Relaxed structures: C2/m Ca3V2O8(201) on I-42d CuGaSe2(103)

1 cell of Ca3V2O8(201) on 1 of CuGaSe2(103), with [010] along [010]; the film is strained by +2.0% and −0.5% in the plane and −0.5% along its normal. The learned potential PET-MAD placed the film on the substrate, for up to three pairs of terminations. DFT then relaxed up to 6 Å on each side of the interface, with the rest of the substrate held and the rest of the film rigid, and the same atoms of each slab alone.

The interface (21 Ca, 16 Cu, 16 Ga, 56 O, 32 Se and 14 V atoms), relaxed in r2SCAN+rVV10:
155
Lattice="5.5943 0 0 -2.7971 10.0444 0 0 0 60.48" pbc="T T F"
Se -1.743 9.321 7.627
Cu 2.649 0.664 8.338
Se -1.509 5.571 8.266
Cu -0.469 7.651 8.734
Ga -0.432 3.937 9.436
Se 4.246 1.71 9.534
Ga 2.873 9.735 9.738
Se 1.408 7.808 10.168
Cu 3.032 5.923 10.381
Se 1.428 4.074 10.939
Cu 2.714 2.082 11.372
Se 1.384 0.133 11.751
Ga 0.028 8.256 12.097
Se -1.431 6.341 12.478
Ga 0 4.428 12.882
Se 4.196 2.483 13.255
Cu 0 0.574 13.651
Se 1.42 8.691 14.035
Cu 2.797 6.765 14.419
Se 1.399 4.856 14.816
Ga 2.797 2.911 15.188
Se 1.377 0.984 15.572
Ga 0 9.101 15.957
Se -1.399 7.157 16.329
Cu 0 5.248 16.725
Se 4.217 3.321 17.11
Cu 0 1.394 17.494
Se 1.399 9.53 17.89
Ga 2.797 7.585 18.262
Se 1.377 5.658 18.647
Ga 2.797 3.731 19.031
Se 1.399 1.786 19.404
Cu 0 9.921 19.8
Se -1.377 7.995 20.184
Cu 0 6.068 20.568
Se 4.196 4.159 20.965
Ga 0 2.214 21.337
Se 4.174 0.287 21.721
Ga 2.797 8.405 22.106
Se 1.399 6.46 22.478
Cu 2.797 4.551 22.874
Se 1.42 2.624 23.259
Cu 2.797 0.697 23.643
Se -1.399 8.832 24.039
Ga 0 6.888 24.412
Se 4.174 4.961 24.796
Ga 0 3.034 25.18
Se 4.196 1.089 25.553
Cu 2.797 9.225 25.949
Se 1.399 7.305 26.377
Cu 2.853 5.429 26.754
Se 1.448 3.495 27.072
Ga 2.789 1.507 27.456
Se -1.435 9.64 27.851
Ga -0.007 7.758 28.324
Se -1.422 5.811 28.738
Cu -0.033 3.89 28.888
Se 4.335 1.896 29.263
Cu -2.742 9.985 29.858
Se 1.358 8.161 30.3
Ga 2.592 6.142 30.57
Se 1.24 4.178 30.904
Ga 2.781 2.345 30.996
Se 1.72 0.315 31.55
O 3.876 3.145 32.368
O 2.967 6.469 32.442
O 0.107 6.332 33.245
Ca 0.956 8.527 33.493
O 4.428 0.719 33.586
V -1.475 6.631 33.726
V 4.106 2.358 33.859
Ca 1.566 4.626 33.906
Ca 1.148 0.699 34.213
O -1.433 8.25 34.32
O 2.608 2.61 34.727
O -0.121 2.952 34.713
O 3.626 5.503 34.911
O 1.421 7.474 35.544
O 2.827 0.003 35.794
O 0.119 0.273 36.139
O 1.116 4.786 36.27
V 4.14 0.448 36.791
Ca 1.508 2.484 36.844
Ca 4.311 4.417 36.799
V 1.42 6.404 36.828
Ca -1.368 8.475 36.871
O 3.918 2.088 37.283
O 2.926 6.516 37.672
O 0.099 6.787 37.867
O 1.269 9.502 38.136
O 1.27 1.034 38.505
O -0.157 3.874 38.793
O 2.675 3.857 38.778
O -1.555 8.495 39.31
V 1.266 4.141 39.727
Ca -1.534 6.156 39.746
Ca 4.059 2.1 39.805
V 1.264 0.056 39.872
Ca 1.268 8.088 39.856
O 1.281 5.747 40.29
O 2.69 0.316 40.805
O 5.449 0.346 40.822
O 1.269 3.155 41.089
O 4.067 4.732 41.458
O -0.122 7.554 41.731
O 2.64 7.571 41.746
O 4.039 2.148 42.263
V -1.532 7.838 42.68
Ca 1.263 9.853 42.699
Ca 1.268 1.741 42.809
V 4.061 3.753 42.825
Ca 1.262 5.797 42.758
O -1.517 9.444 43.243
O -0.107 4.014 43.758
O 2.652 4.043 43.775
O -1.528 6.853 44.042
O 1.27 8.429 44.411
O -0.122 1.207 44.684
O 2.64 1.224 44.699
O 1.242 5.845 45.216
V 4.063 1.491 45.633
Ca 1.263 3.506 45.652
Ca -1.535 9.494 45.711
Ca 4.065 5.439 45.763
V 1.264 7.451 45.778
O 4.078 3.097 46.196
O -0.145 7.74 46.728
O 2.69 7.711 46.711
O 4.066 0.506 46.995
O 1.27 2.082 47.364
O 0.022 4.918 47.614
O 2.778 4.999 47.557
O -1.896 9.558 48.275
V 1.425 5.17 48.577
Ca 1.272 9.015 48.583
V 1.278 1.119 48.743
Ca 4.05 3.236 48.675
Ca -1.544 7.086 48.682
O 1.586 6.753 49.286
O 2.876 1.161 49.395
O 1.678 3.96 49.705
O 0.075 1.669 49.869
O -1.21 5.236 50.025
O -0.342 8.485 50.327
Ca 4.037 0.748 51.321
O 2.526 8.804 51.349
Ca 1.387 2.951 51.643
O 3.736 2.967 51.599
V 4.137 4.673 51.633
Ca 1.094 6.869 51.7
V -1.345 8.981 51.681
O 1.811 0.591 52.078
O 2.858 5.501 52.311
O 0.073 4.801 52.378
O -0.727 7.993 52.845

The strained slab of C2/m Ca3V2O8(201) alone (21 Ca, 56 O and 14 V atoms), relaxed in r2SCAN+rVV10:
91
Lattice="5.5943 0 0 -2.7971 10.0444 0 0 0 33.6" pbc="T T F"
O 3.278 3.58 6.708
O 2.476 6.758 7.172
O -0.307 6.064 7.256
O 3.52 0.941 7.488
V 3.889 2.593 7.877
Ca 1.462 4.695 7.863
V -1.593 6.891 7.926
Ca 1.153 8.61 7.892
O -1.186 8.596 7.961
Ca 1.299 0.768 8.221
O 0.021 2.761 8.206
O 2.892 3.103 9.23
O 3.737 6.335 9.534
O 2.463 9.899 9.674
O 0.869 7.606 9.838
O 2.454 0.361 10.156
O 0.944 4.818 10.268
V 4.058 0.405 10.802
Ca 4.09 4.486 10.878
Ca -1.516 8.339 10.894
Ca 1.266 2.556 10.965
V 1.115 6.4 10.975
O 4.437 2.007 11.277
O 2.514 6.654 11.943
O -0.242 6.575 11.994
O 1.282 9.482 12.181
O 1.283 1.014 12.55
O 2.688 3.836 12.823
O -0.144 3.853 12.838
O -1.542 8.474 13.355
Ca 4.072 2.079 13.85
V 1.279 4.12 13.772
Ca -1.521 6.135 13.791
V 1.277 0.036 13.917
Ca 1.281 8.068 13.901
O 1.294 5.726 14.335
O 2.703 0.296 14.85
O 5.462 0.325 14.867
O 1.282 3.135 15.134
O 4.08 4.711 15.503
O -0.109 7.534 15.776
O 2.653 7.55 15.791
O 4.052 2.127 16.308
V -1.519 7.818 16.725
Ca 1.276 9.833 16.744
Ca 1.275 5.777 16.803
Ca 1.281 1.721 16.855
V 4.074 3.733 16.87
O -1.504 9.424 17.288
O -0.094 3.993 17.803
O 2.665 4.023 17.82
O -1.515 6.832 18.087
O 1.283 8.408 18.456
O -0.109 1.187 18.729
O 2.653 1.203 18.744
O 1.255 5.824 19.261
V 4.076 1.471 19.678
Ca 1.276 3.486 19.698
Ca 4.078 5.418 19.808
V 1.277 7.43 19.823
Ca -1.522 9.474 19.756
O 4.091 3.076 20.241
O -0.132 7.72 20.773
O 2.703 7.691 20.756
O 4.079 0.485 21.04
O 1.283 2.061 21.409
O 2.791 4.978 21.602
O 0.035 4.898 21.659
O -1.883 9.538 22.32
V 1.438 5.15 22.622
Ca 1.285 8.994 22.628
Ca 4.063 3.216 22.72
Ca -1.531 7.066 22.727
V 1.291 1.098 22.789
O 1.599 6.733 23.331
O 2.889 1.14 23.44
O 1.691 3.939 23.75
O 0.088 1.648 23.914
O -1.197 5.215 24.07
O -0.329 8.464 24.372
Ca 4.05 0.727 25.366
O 2.539 8.784 25.394
O 3.749 2.947 25.644
Ca 1.4 2.93 25.688
V 4.151 4.653 25.678
Ca 1.107 6.849 25.745
V -1.332 8.96 25.726
O 1.824 0.571 26.123
O 0.086 4.78 26.423
O 2.871 5.48 26.356
O -0.714 7.973 26.89

The interface (21 Ca, 16 Cu, 16 Ga, 56 O, 32 Se and 14 V atoms), relaxed in r2SCAN+rVV10:
155
Lattice="5.5943 0 0 -2.7971 10.0444 0 0 0 60.48" pbc="T T F"
Se 4.053 0.865 7.672
Se 1.378 7.05 8.515
Ga 2.309 9.265 8.763
Se 1.384 3.21 9.424
Cu 2.961 1.285 9.726
Ga 2.435 5.297 9.68
Se -1.388 9.44 10.239
Cu 0.094 7.519 10.511
Se -1.287 5.599 11.085
Ga 0.019 3.526 11.38
Se 4.153 1.66 11.794
Ga 2.824 9.808 12.185
Se 1.391 7.875 12.531
Cu 2.785 5.951 12.919
Se 1.42 4.018 13.332
Cu 2.797 2.091 13.716
Se 1.399 0.182 14.112
Ga 0 8.282 14.485
Se -1.42 6.355 14.869
Ga 0 4.428 15.253
Se 4.196 2.483 15.626
Cu 0 0.574 16.022
Se 1.42 8.691 16.406
Cu 2.797 6.765 16.791
Se 1.399 4.856 17.187
Ga 2.797 2.911 17.559
Se 1.377 0.984 17.944
Ga 0 9.101 18.328
Se -1.399 7.157 18.7
Cu 0 5.248 19.096
Se 4.217 3.321 19.481
Cu 0 1.394 19.865
Se 1.399 9.53 20.261
Ga 2.797 7.585 20.634
Se 1.377 5.658 21.018
Ga 2.797 3.731 21.402
Se 1.399 1.786 21.775
Cu 0 9.921 22.171
Se -1.377 7.995 22.555
Cu 0 6.068 22.94
Se 4.196 4.159 23.336
Ga 0 2.214 23.708
Se 4.174 0.287 24.093
Ga 2.797 8.405 24.477
Se 1.399 6.46 24.849
Cu 2.797 4.551 25.246
Se 1.42 2.624 25.63
Cu 2.797 0.697 26.014
Se -1.399 8.832 26.41
Ga 0.048 6.908 26.854
Se 4.185 4.991 27.161
Ga 0.011 3.06 27.535
Se 4.207 1.118 27.871
Cu 2.625 9.139 28.188
Se 1.384 7.255 28.916
Cu 2.934 5.387 29.149
Se 1.474 3.496 29.416
Ga 2.845 1.526 29.827
Se -1.397 9.632 29.953
Cu -0.32 3.868 30.839
Ga -0.261 7.711 30.785
Se -1.574 5.775 31.246
Se 4.189 1.982 31.72
Cu 0.171 0.276 31.768
O -0.046 8.149 32.729
O 1.562 1.128 32.969
O 2.664 8.771 33.107
O 1.77 3.983 33.418
Ca 1.467 6.358 33.741
V -1.489 8.203 33.798
Ca 3.69 0.212 34.028
V 1.36 2.405 34.03
Ca 4.075 4.231 33.995
O -1.8 6.614 34.361
O -0.254 2.357 34.679
O -1.049 9.151 35.132
O 2.526 1.96 35.241
O 0.214 5.103 35.598
O 1.355 7.656 35.553
O 2.998 4.668 36.063
O 4.441 0.238 36.282
V 1.413 4.598 36.736
Ca 4.219 2.541 36.813
Ca -1.252 6.603 36.827
Ca 1.311 0.614 36.853
V 1.453 8.676 36.874
O 1.052 3.024 37.293
O 2.879 8.367 37.77
O 0.056 8.448 37.856
O 1.323 5.594 38.095
O 4.119 4.018 38.463
O 2.715 1.195 38.736
O -0.047 1.178 38.751
O -1.447 6.602 39.269
V 4.124 0.911 39.685
Ca -1.468 8.941 39.705
Ca 1.331 2.952 39.763
V 4.125 4.996 39.83
Ca 1.325 7.008 39.815
O 1.312 9.35 40.248
O -0.06 4.706 40.78
O 2.7 4.736 40.763
O 4.12 1.897 41.048
O 1.322 0.321 41.416
O -0.047 7.526 41.704
O 2.715 7.542 41.689
O 1.35 2.904 42.222
V -1.47 7.258 42.638
Ca 1.329 5.243 42.658
Ca 1.331 9.299 42.716
V 1.328 1.298 42.783
Ca 4.122 3.311 42.768
O -1.485 5.652 43.202
O -0.097 1.038 43.716
O 2.737 1.009 43.733
O -1.474 8.244 44.001
O 1.322 6.668 44.369
O -0.083 3.845 44.642
O 2.75 3.828 44.657
O 1.35 9.252 45.175
Ca 4.127 1.546 45.611
V 1.327 3.561 45.591
Ca -1.466 5.602 45.669
V 1.328 7.646 45.737
Ca -1.472 9.658 45.721
O 1.312 1.955 46.155
O -0.097 7.385 46.669
O 2.737 7.356 46.687
O 1.323 4.546 46.954
O 4.119 2.97 47.322
O 2.612 0.053 47.515
O 5.368 0.134 47.573
O -1.106 5.538 48.234
Ca 1.321 6.082 48.542
V 1.168 9.926 48.535
Ca 1.339 1.816 48.633
Ca -1.458 8.01 48.64
V 4.112 3.934 48.702
O 1.006 8.343 49.245
O 2.514 3.891 49.354
O 3.711 1.092 49.664
O -0.28 3.383 49.827
O -1.792 9.861 49.984
O 2.934 6.612 50.286
Ca 1.353 4.304 51.28
O 0.066 6.292 51.307
V 1.252 0.379 51.591
O 1.654 2.085 51.557
Ca 4.003 2.101 51.602
V -1.657 6.115 51.639
Ca 1.499 8.227 51.658
O 3.578 4.461 52.037
O 5.316 0.252 52.336
O -0.265 9.596 52.269
O 3.319 7.103 52.804
